Relaxed surfaces of MgCN2 (R-3m)

Miller indices refer to the conventional cell with roughly a = 3.3 Å, c = 14.1 Å. A slab's termination, or an adsorbate's site, needn't be the most stable one. Unless it was free, the lattice is the bulk crystal's, which may come from another functional.

A (01-12) slab (3 C, 3 Mg and 6 N atoms), relaxed in r2SCAN:
12
Lattice="3.2641 0 0 0 5.0716 0 0 0 20.4779" pbc="T T F"
N 0 0.399 7.31
C 0 1.574 7.612
Mg 1.632 4.166 7.743
N 0 2.763 7.948
N 1.632 4.337 9.895
C 1.632 0.435 10.239
Mg 0 2.971 10.239
N 1.632 1.604 10.583
N 0 3.178 12.53
Mg 1.632 1.775 12.735
C 0 4.368 12.866
N 0 0.471 13.168

A (01-12) slab with H added as an adsorbate (6 C, 1 H, 6 Mg and 12 N atoms, net moment 1 μB), relaxed in r2SCAN with the first 14 atoms held:
25
Lattice="3.2641 5.0716 0 -3.2641 5.0716 0 0 0 20.4779" pbc="T T F"
N 0 0.399 6.06
N 0 5.471 6.06
C 0 1.574 6.362
C 0 6.645 6.362
Mg -1.632 4.166 6.493
Mg 1.632 4.166 6.493
N 0 2.763 6.698
N 0 7.835 6.698
N -1.632 4.337 8.645
N 1.632 4.337 8.645
Mg 0 2.971 8.989
C -1.632 5.507 8.989
C 1.632 5.507 8.989
Mg 0 8.042 8.989
N -1.627 6.673 9.352
N 1.628 6.673 9.352
N -0.003 3.227 11.339
C 0.007 4.483 11.349
N -0.001 8.254 11.28
Mg -1.651 6.883 11.493
Mg 1.651 6.881 11.496
C 0.002 9.444 11.612
N 0.004 0.476 11.915
N 0.004 5.53 12.172
H -0.005 5.209 13.158
